Relaxed surfaces of W3MoSe8 (P-6m2)

Miller indices refer to the conventional cell with roughly a = 3.3 Å, c = 29.4 Å. A slab's termination, or an adsorbate's site, needn't be the most stable one. Unless it was free, the lattice is the bulk crystal's, which may come from another functional.

A (0001) slab (1 Mo, 8 Se and 3 W atoms), relaxed in r2SCAN+rVV10 with the first 6 atoms held:
12
Lattice="3.3012 0 0 -1.6506 2.8589 0 0 0 37.767" pbc="T T F"
Se 0 1.906 13.938
Mo 0 0 15.597
Se 0 1.906 17.255
Se 0 0 20.493
W 0 1.906 22.158
Se 0 0 23.823
Se 0 0 7.372
W 0 1.906 9.035
Se 0 0 10.7
Se 0 1.906 27.07
W 0 0 28.735
Se 0 1.906 30.398

A (1 1 -2 14) slab (10 Mo, 80 Se and 30 W atoms), relaxed in r2SCAN+rVV10:
120
Lattice="5.7178 0 0 0 37.2509 0 0 0 27.586" pbc="T T F"
Se 1.122 22.724 6.413
Se 0.796 31.853 6.434
Se 1.836 3.376 7.251
Se 5.573 12.988 7.262
Se 2.732 11.842 8.343
Se 4.673 2.079 8.449
Se 4.582 20.995 8.577
W 0.682 22.734 8.637
Se 3.052 30.184 8.636
Mo 0.124 4.271 8.706
W 1.237 31.931 8.656
Se 0.9 16.181 8.802
W 1.225 13.94 9.008
Se 1.837 5.766 9.541
Mo 2.911 3.432 9.576
Se 0.022 10.282 9.563
W 4.844 12.573 9.596
Se 2.037 24.479 9.603
Se 5.597 33.692 9.581
Se 1.862 1.095 9.689
Se 1.849 19.776 9.727
Se 0.069 28.986 9.818
W 2.767 22.108 9.989
W 4.871 31.324 10.02
Se 2.889 9.222 10.719
W 1.9 11.54 10.744
Mo 5.612 2.224 10.824
Se 3.023 13.955 10.753
Se 4.864 23.344 10.764
Se 2.775 32.584 10.768
Se 4.675 4.6 10.886
Se 4.736 18.608 10.879
Se 4.716 37.114 10.871
W 0.005 20.941 10.975
Se 2.896 27.853 10.996
W 1.91 30.188 11.034
Se 1.863 3.39 11.917
Se 0.028 8.042 11.91
W 4.796 10.396 11.913
Se 0.061 12.761 11.932
Mo 2.819 1.05 12.034
Se 1.889 17.392 12.023
Se 1.858 35.971 12.034
W 2.828 19.742 12.095
Se 0.033 26.66 12.166
W 4.807 29.01 12.184
Se 1.878 22.087 12.274
Se 0.036 31.359 12.307
Se 2.89 6.891 13.049
W 1.94 9.227 13.072
Se 2.885 11.572 13.083
Se 4.747 16.215 13.136
Se 4.723 2.233 13.192
W 5.696 18.55 13.22
Se 4.719 34.796 13.219
Mo 5.673 37.144 13.208
Se 4.74 20.899 13.297
Se 2.889 25.491 13.32
W 1.941 27.84 13.337
Se 2.894 30.195 13.356
Se 0.035 5.69 14.23
W 4.8 8.044 14.249
Se 0.031 10.393 14.266
Se 1.881 14.986 14.289
Se 1.86 1.089 14.367
W 2.838 17.334 14.366
Se 1.864 33.652 14.394
Mo 2.814 35.992 14.378
Se 1.888 19.67 14.45
Se 0.026 24.313 14.503
W 4.799 26.657 14.514
Se 0.032 28.994 14.537
Se 2.895 4.526 15.279
Se 4.737 13.798 15.312
W 1.948 6.875 15.402
Se 2.892 9.224 15.42
W 5.687 16.143 15.491
Se 4.748 18.493 15.563
Mo 5.678 34.835 15.552
Se 4.717 37.165 15.552
Se 2.92 23.124 15.654
W 1.937 25.489 15.673
Se 2.887 27.843 15.675
Se 4.722 32.495 15.669
W 4.769 5.697 16.552
Se 0.037 8.032 16.59
W 2.864 14.944 16.611
Se 1.877 17.277 16.707
Se 1.816 31.284 16.7
Se 1.857 36.022 16.715
Se 5.633 3.301 16.818
Se 2.005 12.541 16.822
Se 0.164 21.929 16.833
W 4.759 24.345 16.842
Mo 2.753 33.661 16.762
Se 0.03 26.663 16.867
W 2.012 4.561 17.566
W 5.626 13.777 17.597
Se 2.928 6.899 17.768
Se 4.708 16.109 17.858
Se 4.721 34.79 17.897
Se 2.738 2.192 18.005
Se 4.896 11.405 17.983
W 1.985 23.312 17.99
Se 2.88 25.603 18.023
Se 4.696 30.119 18.045
Mo 0.052 32.452 18.01
W 4.084 21.945 18.578
Se 3.759 19.703 18.784
W 4.096 3.954 18.929
Se 0.193 5.7 18.95
W 3.541 13.15 18.949
Mo 2.983 31.614 18.88
Se 1.723 14.89 19.009
Se 1.814 33.805 19.137
Se 5.59 24.042 19.243
Se 2.714 22.897 20.324
Se 4.695 32.509 20.335
Se 3.655 4.032 21.152
Se 3.981 13.161 21.173
